Relaxed structures from a DFT study of P on Al's site in InAl7N8 (Cm)

They can include metastable forms and reference structures, such as a clean host or a free molecule. Learned potentials proposed many of the starting structures, and made any amorphous part.

A periodic cell (Al55In8N64P, charge +2), relaxed in r2SCAN:
128
Lattice="-10.1702 -6.3149 -0.003 10.1702 -6.3149 0.003 0.0301 -6.3149 10.9582" pbc="T T T"
N -2.976 -9.486 0.028
Al -0.019 -9.464 0.031
N 1.931 -9.471 0.035
N -8.051 -6.315 0.008
Al -5.118 -6.314 0.042
N -3.161 -6.315 0.03
In 0.016 -6.315 -0.001
N 2.133 -6.315 0.015
Al 5.054 -6.315 0.034
N 7.01 -6.315 0.03
Al -0.019 -3.165 0.031
N 1.931 -3.158 0.035
N -2.976 -3.144 0.029
Al -2.517 -11.077 0.915
Al 7.653 -7.868 0.919
Al 2.541 -11.055 0.959
N -0.663 -10.943 1.008
N -0.657 -8.007 1.017
Al -7.629 -7.889 0.956
Al -2.532 -7.895 0.955
Al 2.555 -7.893 0.962
N -5.752 -7.781 1.025
N 4.453 -7.78 1.035
N -5.752 -4.848 1.025
N 4.453 -4.85 1.035
Al -2.531 -4.734 0.955
Al 2.555 -4.736 0.962
N -0.656 -4.623 1.016
N -0.663 -1.687 1.008
Al -0.023 -10.995 2.733
Al -0.023 -1.635 2.733
N 1.876 -11.049 2.779
N -8.294 -7.895 2.776
Al -5.09 -7.876 2.756
N -3.174 -7.9 2.768
Al -0.006 -7.906 2.755
N 1.91 -7.917 2.769
Al 5.034 -7.854 2.783
Al -5.09 -4.754 2.756
Al 5.033 -4.776 2.783
N -3.174 -4.73 2.768
Al -0.006 -4.724 2.755
N 1.91 -4.713 2.769
N -3.106 -11.244 2.876
N 7.064 -7.701 2.879
N -0.713 -9.472 3.533
N -5.789 -6.315 3.527
N 4.353 -6.315 3.544
N -0.713 -3.158 3.533
N -0.785 -12.63 3.647
P -2.494 -12.63 3.664
Al 2.501 -12.63 3.658
Al -7.581 -9.471 3.656
N -5.64 -9.482 3.662
Al -2.575 -9.451 3.699
Al 2.589 -9.473 3.659
N 4.53 -9.462 3.665
Al 7.595 -9.493 3.702
Al -2.486 -6.315 3.659
N -0.568 -6.315 3.667
Al 2.459 -6.315 3.664
N -2.928 -12.63 5.288
N 1.906 -12.63 5.491
In -10.132 -9.481 5.484
N -8.028 -9.471 5.486
Al -5.105 -9.462 5.523
N -3.15 -9.469 5.509
In 0.038 -9.464 5.487
N 2.142 -9.473 5.489
Al 5.065 -9.482 5.526
N 7.02 -9.475 5.512
In -5.059 -6.315 5.483
N -2.95 -6.315 5.485
Al -0.009 -6.314 5.523
N 1.946 -6.315 5.516
In 5.063 -6.315 5.488
Al -0.017 -12.63 5.56
Al -2.519 -14.248 6.427
Al 2.557 -14.208 6.442
Al 2.557 -11.051 6.441
Al 7.65 -11.061 6.449
Al -7.61 -11.049 6.443
Al -2.519 -11.011 6.427
Al -2.52 -7.882 6.447
Al 2.56 -7.895 6.446
N -0.663 -14.097 6.487
N -0.663 -11.163 6.487
N -5.717 -10.937 6.495
N 4.433 -10.945 6.497
N -5.738 -7.999 6.495
N 4.453 -8.007 6.498
N -0.645 -7.783 6.496
N -0.645 -4.846 6.496
N -3.165 -14.214 8.22
Al 0 -14.191 8.243
N 1.914 -14.19 8.243
Al 5.085 -14.224 8.241
N -8.249 -11.067 8.245
Al 0 -11.068 8.243
N 1.913 -11.069 8.242
Al 10.176 -11.068 8.242
Al -5.084 -11.034 8.244
N -3.165 -11.046 8.22
Al 5.086 -11.035 8.241
N 7.002 -11.031 8.249
N -3.169 -7.914 8.246
Al 0.006 -7.876 8.239
N 1.921 -7.877 8.248
Al 5.086 -7.91 8.247
N -0.696 -12.63 9.004
N -5.78 -9.471 9.003
N 4.39 -9.473 9.005
N -0.7 -6.315 9.002
Al -2.482 -15.79 9.136
N -0.565 -15.786 9.146
Al 2.5 -15.787 9.135
Al -7.563 -12.629 9.133
N -5.642 -12.629 9.148
Al -2.581 -12.63 9.134
Al 2.604 -12.629 9.135
Al 7.585 -12.63 9.124
Al -2.482 -9.469 9.136
N -0.565 -9.473 9.146
Al 2.5 -9.473 9.135
N 4.526 -12.629 9.15
In -10.118 -12.63 10.937
In -5.062 -15.779 10.955
In -5.062 -9.48 10.956

A periodic cell (Al55In8N64P), relaxed in r2SCAN:
128
Lattice="-10.1702 -6.3149 -0.003 10.1702 -6.3149 0.003 0.0301 -6.3149 10.9582" pbc="T T T"
N -2.977 -9.49 0.014
Al -0.04 -9.485 0.048
N 1.909 -9.474 0.014
In -10.154 -6.315 0.011
N -8.046 -6.315 0.003
Al -5.102 -6.315 0.018
N -3.153 -6.315 0.009
In -0.023 -6.315 0.006
N 2.088 -6.315 0.008
Al 5.026 -6.315 0.039
N 6.987 -6.315 0.034
N 1.909 -3.156 0.014
N -2.977 -3.14 0.014
Al -0.04 -3.145 0.048
Al 2.574 -11.039 0.94
Al -7.596 -7.906 0.937
Al -2.54 -11.075 0.953
N -0.682 -8.014 1.018
Al -2.56 -7.899 0.956
Al 2.501 -7.897 0.953
Al 7.63 -7.87 0.956
N -5.722 -7.781 0.986
N 4.383 -7.78 1.01
N -5.722 -4.848 0.986
N 4.383 -4.849 1.01
Al -2.559 -4.73 0.957
Al 2.501 -4.733 0.954
N -0.682 -4.616 1.018
N -0.675 -10.953 1.05
N -0.675 -1.677 1.051
N 1.99 -10.933 2.703
N -8.18 -8.012 2.699
N -3.302 -11.163 2.804
Al 5.017 -11.081 2.761
Al 0.081 -11.048 2.773
Al -10.089 -7.897 2.77
Al -5.153 -7.863 2.758
N -3.21 -7.895 2.763
Al -0.044 -7.927 2.762
N 1.869 -7.905 2.769
Al 4.956 -7.867 2.765
N 6.869 -7.782 2.808
Al 4.957 -4.763 2.765
N -3.21 -4.735 2.764
Al -0.044 -4.703 2.762
N 1.87 -4.725 2.769
P -2.57 -12.63 3.516
N -0.74 -9.51 3.519
N -5.878 -6.315 3.509
N 4.286 -6.315 3.53
N -0.74 -3.12 3.519
N 0.235 -12.63 3.732
Al 2.257 -12.63 3.667
Al -7.579 -9.488 3.653
N -5.666 -9.484 3.674
Al -2.621 -9.484 3.662
Al 2.591 -9.457 3.656
N 4.504 -9.46 3.677
Al 7.549 -9.462 3.665
Al -2.529 -6.315 3.658
N -0.604 -6.315 3.665
Al 2.41 -6.315 3.66
N -2.984 -12.63 5.257
In 0.014 -15.776 5.474
In 5.031 -12.63 5.451
N -8.045 -9.469 5.491
Al -5.099 -9.481 5.513
N -3.149 -9.484 5.496
In 0.014 -9.484 5.473
N 2.126 -9.475 5.494
Al 5.071 -9.463 5.516
N 7.021 -9.461 5.499
N -2.996 -6.315 5.484
Al -0.043 -6.315 5.521
N 1.908 -6.315 5.517
In 5.048 -6.315 5.458
Al 0.15 -12.63 5.564
N 2.079 -12.63 5.651
Al -2.508 -14.205 6.378
Al -2.508 -11.055 6.378
Al 7.621 -11.057 6.434
Al -7.632 -11.049 6.436
Al -2.549 -7.888 6.432
Al 2.538 -7.894 6.439
Al 2.603 -14.225 6.474
N -0.645 -14.073 6.488
N -0.645 -11.186 6.488
Al 2.602 -11.034 6.474
N -5.745 -10.945 6.487
N 4.474 -10.917 6.507
N -5.696 -8.027 6.504
N 4.425 -8 6.49
N -0.667 -7.789 6.494
N -0.668 -4.841 6.494
N -3.164 -14.212 8.196
Al 0.002 -14.194 8.239
Al 5.093 -14.228 8.244
N -8.262 -11.071 8.241
Al 0.002 -11.066 8.239
Al 10.161 -11.069 8.241
Al -5.086 -11.037 8.224
N -3.164 -11.048 8.196
Al 5.093 -11.031 8.244
N -3.167 -7.912 8.249
Al -0.009 -7.876 8.238
N 1.908 -7.873 8.245
Al 5.084 -7.908 8.227
N 1.916 -14.204 8.263
N 1.916 -11.055 8.262
N 7.003 -11.033 8.252
N -0.695 -12.63 9.001
N -5.783 -9.479 8.998
N 4.387 -9.466 9.001
N -0.702 -6.315 9.016
Al -2.485 -15.785 9.125
N -0.573 -15.788 9.149
Al 2.492 -15.792 9.138
Al -7.57 -12.629 9.129
N -5.645 -12.63 9.129
Al -2.579 -12.63 9.112
Al 2.589 -12.63 9.136
N 4.516 -12.629 9.146
Al 7.582 -12.63 9.138
Al -2.485 -9.475 9.125
N -0.573 -9.472 9.149
Al 2.492 -9.467 9.138
In 5.111 -15.775 10.955
In 5.111 -9.485 10.955

A periodic cell (Al55In8N64P, charge +1, atomic moments summing to 0.7 μB), relaxed in r2SCAN:
128
Lattice="-10.1702 -6.3149 -0.003 10.1702 -6.3149 0.003 0.0301 -6.3149 10.9582" pbc="T T T"
N -2.976 -9.486 0.021
Al -0.035 -9.477 0.045
N 1.916 -9.477 0.029
In -10.16 -6.315 0.005
N -8.053 -6.315 0.011
Al -5.111 -6.315 0.028
N -3.159 -6.315 0.019
In -0.008 -6.315 0.004
N 2.104 -6.315 0.011
Al 5.039 -6.315 0.038
N 6.997 -6.315 0.035
Al -0.035 -3.153 0.045
N 1.916 -3.153 0.029
N -2.976 -3.143 0.021
Al -2.533 -11.074 0.939
Al 7.637 -7.871 0.942
Al 2.56 -11.049 0.954
N -0.672 -10.947 1.041
N -0.671 -8.009 1.019
Al -7.61 -7.895 0.951
Al -2.545 -7.896 0.956
Al 2.519 -7.894 0.956
N -5.735 -7.78 1.009
N 4.405 -7.78 1.016
N -5.735 -4.85 1.009
N 4.405 -4.849 1.016
Al -2.545 -4.733 0.957
Al 2.519 -4.735 0.957
N -0.671 -4.62 1.018
N -0.672 -1.683 1.041
N -8.228 -7.935 2.75
N -3.245 -11.181 2.834
Al 5.056 -11.069 2.762
Al 0.037 -11.031 2.768
N 1.943 -11.009 2.753
Al -10.134 -7.913 2.765
Al -5.114 -7.876 2.759
N -3.191 -7.895 2.766
Al -0.03 -7.917 2.761
N 1.885 -7.916 2.769
Al 4.974 -7.868 2.769
N 6.925 -7.763 2.837
Al 4.974 -4.761 2.769
N -3.192 -4.735 2.766
Al -0.03 -4.712 2.761
N 1.885 -4.713 2.769
N -0.728 -9.49 3.526
N -5.81 -6.315 3.521
N 4.308 -6.315 3.532
N -0.728 -3.139 3.526
P -2.599 -12.63 3.57
N -0.251 -12.629 3.716
Al 2.446 -12.629 3.665
Al -7.588 -9.474 3.659
N -5.665 -9.479 3.673
Al -2.6 -9.466 3.678
Al 2.583 -9.469 3.662
N 4.505 -9.466 3.676
Al 7.57 -9.479 3.681
Al -2.504 -6.315 3.657
N -0.585 -6.315 3.669
Al 2.424 -6.315 3.66
N -2.964 -12.63 5.253
In 0.02 -15.782 5.481
In 5.087 -12.63 5.479
N -8.041 -9.47 5.492
Al -5.102 -9.471 5.52
N -3.15 -9.477 5.501
In 0.02 -9.478 5.48
N 2.129 -9.473 5.495
Al 5.068 -9.473 5.523
N 7.02 -9.468 5.504
N -2.964 -6.315 5.485
Al -0.026 -6.315 5.524
N 1.925 -6.314 5.517
In 5.043 -6.314 5.471
Al 0.072 -12.63 5.555
N 2.003 -12.629 5.557
Al -2.51 -14.226 6.398
Al 7.638 -11.057 6.443
Al -7.627 -11.049 6.442
Al -2.51 -11.034 6.398
Al -2.532 -7.888 6.44
Al 2.543 -7.894 6.446
Al 2.58 -14.217 6.456
N -0.652 -14.083 6.495
N -0.652 -11.176 6.495
Al 2.581 -11.041 6.456
N -5.737 -10.939 6.492
N 4.454 -10.932 6.505
N -5.716 -8.012 6.503
N 4.434 -8.005 6.495
N -0.655 -7.787 6.497
N -0.656 -4.843 6.497
N -3.164 -14.213 8.204
Al -0.001 -14.193 8.246
Al 5.091 -14.227 8.247
N -8.256 -11.069 8.247
Al -0.001 -11.067 8.246
Al 10.168 -11.07 8.244
Al -5.084 -11.034 8.234
N -3.164 -11.047 8.204
Al 5.091 -11.032 8.247
N -3.166 -7.913 8.247
Al -0.002 -7.874 8.241
Al 5.086 -7.91 8.236
N 1.914 -14.195 8.251
N 1.914 -11.064 8.251
N 7.004 -11.031 8.25
N 1.914 -7.875 8.251
N -0.697 -12.63 9.007
N -5.784 -9.475 9.002
N 4.386 -9.469 9.005
N -0.702 -6.315 9.013
Al -2.483 -15.786 9.131
Al 2.494 -15.788 9.139
Al -7.57 -12.629 9.136
N -5.646 -12.629 9.136
Al -2.581 -12.63 9.122
Al 2.592 -12.629 9.139
N 4.517 -12.629 9.149
Al 7.581 -12.63 9.133
Al -2.484 -9.473 9.131
Al 2.493 -9.47 9.139
N -0.568 -15.79 9.151
N -0.568 -9.469 9.151
In 5.111 -15.783 10.958
In 5.111 -9.477 10.958

A periodic cell (Al27In4N32P, charge +2), relaxed in HSE06:
64
Lattice="-5.0701 6.3149 5.4776 5.0701 6.3149 -5.4776 -5.1002 6.3149 -5.4806" pbc="T T T"
Al -0.057 10.995 -8.228
N -0.736 9.465 -7.431
Al -2.603 9.454 -7.265
P -2.512 12.629 -7.298
N -0.805 12.631 -7.31
Al -2.603 15.807 -7.265
N -2.952 12.631 -5.676
N -2.963 6.315 -5.473
N 1.912 6.316 -5.462
N 2.106 9.448 -5.452
In 0.004 9.464 -5.481
Al -0.046 6.315 -5.446
Al -5.126 9.471 -5.447
N -3.171 9.465 -5.449
Al -0.045 12.63 -5.396
Al -5.126 15.79 -5.447
N -3.172 15.795 -5.449
Al 2.561 7.857 -4.561
Al -2.547 7.882 -4.511
N -5.754 7.992 -4.481
N -5.746 10.948 -4.477
Al -2.538 11.013 -4.544
N -0.681 11.154 -4.478
Al -2.538 14.249 -4.543
N -5.746 14.312 -4.477
N -5.754 17.269 -4.481
N -0.652 7.786 -4.448
Al -5.126 7.951 -2.751
N -3.224 4.73 -2.697
Al -0.058 4.779 -2.7
N -3.223 7.901 -2.697
Al -0.057 7.852 -2.7
Al -5.105 11.044 -2.729
N -3.184 11.044 -2.749
Al -0.024 11.065 -2.726
Al -5.105 14.217 -2.729
N -3.184 14.217 -2.748
N 1.969 4.933 -2.604
N 1.969 7.696 -2.602
N -5.806 9.48 -1.953
N -0.711 12.63 -1.962
N -0.745 6.315 -1.939
Al -2.51 3.154 -1.826
N -0.571 3.175 -1.823
Al -2.625 6.316 -1.817
Al -2.509 9.478 -1.825
N -0.571 9.456 -1.823
Al -7.585 12.63 -1.833
N -5.667 12.631 -1.82
Al -2.601 12.63 -1.846
N -3.186 6.316 0.023
In -0.022 6.315 -0.004
In -5.067 9.483 -0.003
N -2.964 9.498 0.025
In -10.13 12.631 -0.025
Al -2.509 11.089 0.916
Al -2.536 4.725 0.954
N -5.751 7.792 0.999
Al -2.536 7.906 0.954
Al -7.617 11.063 0.966
N -5.722 11.16 1.03
N -3.175 4.727 2.761
Al -5.094 7.881 2.752
N -3.175 7.905 2.761

A periodic cell (Al27In4N32P, charge +1, net moment 1 μB), relaxed in HSE06:
64
Lattice="-5.0701 6.3149 5.4776 5.0701 6.3149 -5.4776 -5.1002 6.3149 -5.4806" pbc="T T T"
Al 0.022 11.028 -8.195
N -0.733 9.485 -7.438
P -2.617 12.631 -7.379
Al -2.613 9.473 -7.28
Al -2.612 15.788 -7.28
N -0.247 12.631 -7.246
N -2.991 12.63 -5.702
In -5.072 6.315 -5.478
N -2.969 6.316 -5.471
N 1.924 6.315 -5.459
N -3.164 9.473 -5.459
In 0.007 9.485 -5.487
N 2.113 9.45 -5.453
N -3.164 15.787 -5.459
Al -0.033 6.315 -5.449
Al -5.117 9.458 -5.435
Al -5.117 15.802 -5.435
Al -2.536 11.035 -4.563
Al -2.536 14.226 -4.563
N -0.65 7.793 -4.479
Al -2.53 7.895 -4.53
Al 2.552 7.865 -4.536
N -5.725 10.935 -4.47
N -0.672 11.169 -4.47
N -5.725 14.325 -4.47
N -5.752 7.99 -4.446
N -5.752 17.27 -4.446
N -3.179 11.057 -2.752
N -3.179 14.204 -2.752
N -3.14 4.675 -2.727
Al -0.122 4.764 -2.708
Al -5.048 7.918 -2.718
Al -0.122 7.867 -2.709
N -3.14 7.956 -2.727
Al -5.098 11.034 -2.724
Al -0.017 11.07 -2.722
Al -5.098 14.227 -2.724
N 1.843 4.875 -2.64
N 1.843 7.756 -2.64
N -5.803 9.461 -1.96
N -0.789 6.316 -1.949
N -0.701 12.63 -1.948
Al -2.492 3.131 -1.827
N -0.575 3.148 -1.807
Al -2.697 6.315 -1.813
Al -2.491 9.501 -1.827
N -0.575 9.483 -1.807
Al -7.583 12.63 -1.828
N -5.663 12.63 -1.822
Al -2.592 12.63 -1.844
In -0.054 6.316 -0.02
In -5.062 9.46 -0.009
N -2.956 9.495 0.024
Al -5.025 6.316 0.078
N -3.09 6.315 0.089
Al -7.6 11.051 0.948
Al -2.518 11.081 0.942
Al -2.506 4.719 0.969
N -5.742 7.777 1.008
Al -2.506 7.912 0.969
N -5.72 11.153 0.999
N -3.166 4.728 2.768
Al -5.087 7.876 2.756
N -3.166 7.904 2.768

A periodic cell (Al27In4N32P), relaxed in HSE06:
64
Lattice="-5.0701 6.3149 5.4776 5.0701 6.3149 -5.4776 -5.1002 6.3149 -5.4806" pbc="T T T"
Al 0.061 11.046 -8.187
N -0.741 9.507 -7.439
P -2.616 12.631 -7.421
Al -2.633 9.504 -7.29
Al -2.633 15.757 -7.29
N -3.042 12.63 -5.691
In -5.083 6.315 -5.469
N -2.979 6.316 -5.471
Al -0.032 6.315 -5.455
N 1.924 6.315 -5.458
N -3.168 9.486 -5.471
In 0.007 9.497 -5.489
N 2.113 9.451 -5.452
N -3.168 15.775 -5.471
Al -5.117 9.451 -5.431
Al -5.117 15.81 -5.431
Al -2.554 11.06 -4.575
Al -2.554 14.2 -4.576
N -0.655 7.795 -4.503
Al -2.527 7.912 -4.547
Al 2.532 7.866 -4.511
N -5.714 10.923 -4.463
N -0.677 11.181 -4.474
N -5.714 14.337 -4.464
N -5.762 7.986 -4.43
N -5.762 17.275 -4.43
N -3.097 4.599 -2.772
N -3.097 8.032 -2.772
Al -0.178 4.77 -2.71
N 1.762 4.858 -2.658
N 1.762 7.774 -2.659
Al -5.008 7.9 -2.709
Al -0.178 7.861 -2.71
Al -5.098 11.024 -2.722
N -3.182 11.073 -2.748
Al -0.017 11.07 -2.723
Al -5.098 14.237 -2.722
N -3.182 14.188 -2.748
N -0.87 6.316 -1.958
N -5.811 9.439 -1.962
N -0.699 12.631 -1.946
Al -2.486 3.109 -1.832
N -0.58 3.131 -1.799
N -4.847 6.316 -1.751
Al -2.856 6.315 -1.806
Al -2.486 9.522 -1.832
N -0.58 9.5 -1.799
Al -7.589 12.63 -1.827
N -5.669 12.63 -1.827
Al -2.591 12.63 -1.839
In -0.099 6.315 -0.047
In -5.063 9.449 -0.012
N -2.957 9.495 0.026
Al -4.957 6.315 0.088
N -3.024 6.315 0.191
Al -7.597 11.034 0.93
Al -2.489 4.71 0.994
N -5.747 7.765 1.004
Al -2.489 7.921 0.994
Al -2.538 11.08 0.967
N -5.725 11.151 0.974
N -3.168 4.718 2.785
Al -5.087 7.876 2.754
N -3.168 7.913 2.785

A periodic cell (Al27In4N32P, charge +1, net moment 1 μB), relaxed in HSE06:
64
Lattice="-5.0701 6.3149 5.4776 5.0701 6.3149 -5.4776 -5.1002 6.3149 -5.4806" pbc="T T T"
Al -0.032 11.009 -8.202
P -2.457 12.626 -7.489
N -0.738 9.464 -7.43
Al -2.622 9.443 -7.272
Al -2.625 15.817 -7.276
N -0.654 12.626 -7.245
N -2.911 12.632 -5.769
In -5.088 6.316 -5.48
N -2.981 6.315 -5.466
N 1.897 6.317 -5.462
In 0.009 9.465 -5.478
In -5.064 12.631 -5.517
Al -0.052 6.316 -5.436
N 2.113 9.441 -5.45
Al -5.13 9.469 -5.441
N -3.173 9.458 -5.446
Al -0.019 12.629 -5.393
Al -5.13 15.792 -5.441
N -3.173 15.802 -5.447
Al -2.533 11.034 -4.585
Al -2.533 14.227 -4.584
N -0.67 7.79 -4.452
Al 2.55 7.848 -4.503
Al -2.554 7.885 -4.508
N -5.751 8.001 -4.457
N -5.736 10.96 -4.485
N -0.675 11.155 -4.469
N -5.736 14.301 -4.485
N -5.751 17.259 -4.457
N -3.19 11.054 -2.769
N -3.189 14.206 -2.767
N -3.202 4.718 -2.693
Al -0.074 4.753 -2.696
Al -5.104 7.934 -2.724
N -3.203 7.913 -2.692
Al -0.074 7.881 -2.698
Al -5.108 11.044 -2.733
Al -0.028 11.069 -2.719
Al -5.108 14.215 -2.733
N 1.881 4.801 -2.614
N 1.873 7.84 -2.619
N -5.81 9.479 -1.952
N -0.719 12.631 -1.95
N -0.748 6.316 -1.95
Al -2.515 3.136 -1.823
N -0.597 3.15 -1.809
Al -2.624 6.315 -1.806
Al -2.517 9.496 -1.822
N -0.6 9.482 -1.808
Al -7.593 12.631 -1.826
N -5.673 12.63 -1.814
Al -2.61 12.629 -1.845
N -3.155 6.315 0.042
In -5.063 9.481 -0.001
N -2.959 9.506 0.031
Al -2.526 4.728 0.954
N -5.744 7.79 1.008
Al -2.526 7.904 0.954
Al -7.623 11.06 0.969
Al -2.518 11.101 0.969
N -5.738 11.156 1.026
N -3.177 4.749 2.761
Al -5.098 7.877 2.758
N -3.176 7.886 2.762

A periodic cell (Al27In4N32P, charge +2), relaxed in DD-RSH-CAM:
64
Lattice="-5.0701 6.3149 5.4776 5.0701 6.3149 -5.4776 -5.1002 6.3149 -5.4806" pbc="T T T"
Al -0.059 10.992 -8.23
N -0.735 9.464 -7.432
Al -2.599 9.455 -7.263
P -2.511 12.629 -7.298
N -0.808 12.631 -7.311
Al -2.599 15.806 -7.264
N -2.952 12.631 -5.68
N -2.963 6.315 -5.473
N 1.915 6.316 -5.464
N 2.107 9.447 -5.452
In 0.001 9.462 -5.479
Al -0.045 6.315 -5.443
Al -5.126 9.473 -5.446
N -3.169 9.465 -5.448
Al -0.047 12.63 -5.391
Al -5.126 15.789 -5.446
N -3.17 15.796 -5.449
Al 2.564 7.857 -4.562
Al -2.546 7.88 -4.511
N -5.754 7.995 -4.482
N -5.747 10.947 -4.476
Al -2.535 11.012 -4.545
N -0.681 11.155 -4.476
Al -2.534 14.249 -4.544
N -5.747 14.314 -4.477
N -5.754 17.266 -4.482
N -0.653 7.783 -4.446
Al -5.129 7.954 -2.753
N -3.184 11.044 -2.751
N -3.184 14.216 -2.75
N -3.226 4.731 -2.698
Al -0.061 4.782 -2.7
Al -0.06 7.849 -2.7
N -3.225 7.901 -2.698
Al -5.105 11.044 -2.731
Al -0.024 11.065 -2.726
Al -5.105 14.217 -2.731
N 1.969 4.936 -2.603
N 1.97 7.694 -2.6
N -5.805 9.482 -1.955
N -0.709 12.63 -1.965
N -0.75 6.315 -1.94
Al -2.51 3.154 -1.825
N -0.572 3.176 -1.823
Al -2.628 6.316 -1.817
Al -2.51 9.478 -1.825
N -0.572 9.455 -1.823
Al -7.583 12.63 -1.831
N -5.666 12.631 -1.82
Al -2.598 12.63 -1.849
N -3.186 6.316 0.025
In -0.026 6.315 -0.006
In -5.069 9.484 -0.001
N -2.964 9.499 0.026
In -10.132 12.631 -0.025
Al -2.506 11.089 0.914
Al -2.535 4.722 0.955
N -5.75 7.791 1.001
Al -2.535 7.909 0.955
Al -7.617 11.066 0.966
N -5.724 11.163 1.032
N -3.174 4.725 2.762
Al -5.094 7.881 2.752
N -3.174 7.907 2.762

A periodic cell (Al27In4N32P, charge +1, net moment 1 μB), relaxed in DD-RSH-CAM:
64
Lattice="-5.0701 6.3149 5.4776 5.0701 6.3149 -5.4776 -5.1002 6.3149 -5.4806" pbc="T T T"
Al 0.024 11.027 -8.197
N -0.733 9.485 -7.44
P -2.624 12.631 -7.372
Al -2.611 9.473 -7.279
Al -2.61 15.788 -7.279
N -0.234 12.631 -7.247
N -2.999 12.63 -5.701
In -5.074 6.315 -5.48
N -2.969 6.315 -5.471
N 1.927 6.315 -5.46
N 2.114 9.449 -5.453
N -3.162 9.473 -5.458
In 0.005 9.484 -5.486
N -3.162 15.788 -5.458
Al -0.033 6.315 -5.447
Al -5.118 9.46 -5.434
Al -5.118 15.801 -5.434
Al -2.534 11.034 -4.563
Al -2.534 14.227 -4.563
N -0.652 7.79 -4.477
Al -2.529 7.893 -4.529
Al 2.555 7.865 -4.537
N -5.728 10.932 -4.468
N -0.673 11.172 -4.47
N -5.728 14.328 -4.468
N -5.751 7.992 -4.446
N -5.751 17.268 -4.446
N -3.179 11.057 -2.752
N -3.179 14.204 -2.752
N -3.14 4.676 -2.727
Al -0.122 4.767 -2.709
Al -5.046 7.919 -2.72
Al -0.122 7.864 -2.709
N -3.14 7.955 -2.727
Al -5.099 11.033 -2.726
Al -0.018 11.07 -2.723
Al -5.099 14.228 -2.726
N 1.842 4.88 -2.638
N 1.842 7.751 -2.638
N -0.79 6.316 -1.952
N -5.802 9.46 -1.962
N -0.701 12.63 -1.952
Al -2.491 3.132 -1.827
N -0.576 3.149 -1.808
Al -2.694 6.315 -1.815
Al -2.491 9.499 -1.827
N -0.576 9.482 -1.808
Al -7.582 12.63 -1.826
N -5.663 12.63 -1.822
Al -2.591 12.63 -1.847
In -0.062 6.316 -0.019
In -5.064 9.462 -0.008
N -2.955 9.496 0.025
Al -5.025 6.316 0.078
N -3.088 6.315 0.089
Al -7.599 11.053 0.949
Al -2.515 11.08 0.94
Al -2.507 4.717 0.97
N -5.742 7.774 1.008
Al -2.507 7.914 0.97
N -5.722 11.156 1.001
N -3.167 4.726 2.769
Al -5.088 7.876 2.755
N -3.167 7.905 2.769

A periodic cell (Al27In4N32P), relaxed in DD-RSH-CAM:
64
Lattice="-5.0701 6.3149 5.4776 5.0701 6.3149 -5.4776 -5.1002 6.3149 -5.4806" pbc="T T T"
Al 0.065 11.046 -8.186
N -0.74 9.506 -7.441
P -2.619 12.631 -7.415
Al -2.631 9.505 -7.289
Al -2.631 15.756 -7.289
N -3.051 12.63 -5.693
In -5.086 6.315 -5.469
N -2.979 6.316 -5.471
Al -0.034 6.315 -5.454
N 1.925 6.315 -5.459
N -3.166 9.487 -5.471
In 0.005 9.496 -5.489
N -3.166 15.774 -5.471
N 2.114 9.449 -5.449
Al -5.118 9.452 -5.429
Al -5.118 15.809 -5.429
Al -2.552 11.061 -4.577
Al -2.552 14.199 -4.577
N -0.656 7.793 -4.503
Al -2.525 7.911 -4.547
Al 2.536 7.865 -4.512
N -5.718 10.92 -4.462
N -0.676 11.184 -4.474
N -5.718 14.34 -4.462
N -5.759 7.987 -4.428
N -5.759 17.274 -4.428
N -3.096 4.598 -2.773
N -3.096 8.033 -2.773
Al -0.178 4.771 -2.712
N 1.762 4.866 -2.655
N 1.762 7.765 -2.655
Al -5.005 7.9 -2.708
Al -0.178 7.86 -2.712
Al -5.098 11.023 -2.724
N -3.181 11.073 -2.749
Al -0.019 11.071 -2.724
Al -5.098 14.238 -2.724
N -3.181 14.188 -2.749
N -0.869 6.316 -1.963
N -5.81 9.44 -1.964
N -0.7 12.63 -1.949
Al -2.486 3.111 -1.831
N -0.583 3.132 -1.8
N -4.835 6.316 -1.753
Al -2.857 6.316 -1.808
Al -2.486 9.521 -1.831
N -0.582 9.499 -1.799
Al -7.59 12.631 -1.825
N -5.671 12.63 -1.828
Al -2.592 12.63 -1.842
In -0.11 6.315 -0.043
In -5.065 9.45 -0.012
N -2.956 9.497 0.029
Al -4.954 6.315 0.085
N -3.023 6.315 0.192
Al -7.596 11.035 0.931
Al -2.489 4.709 0.995
N -5.746 7.762 1.003
Al -2.489 7.922 0.995
Al -2.534 11.081 0.966
N -5.726 11.153 0.975
N -3.169 4.716 2.786
Al -5.089 7.875 2.753
N -3.169 7.916 2.786
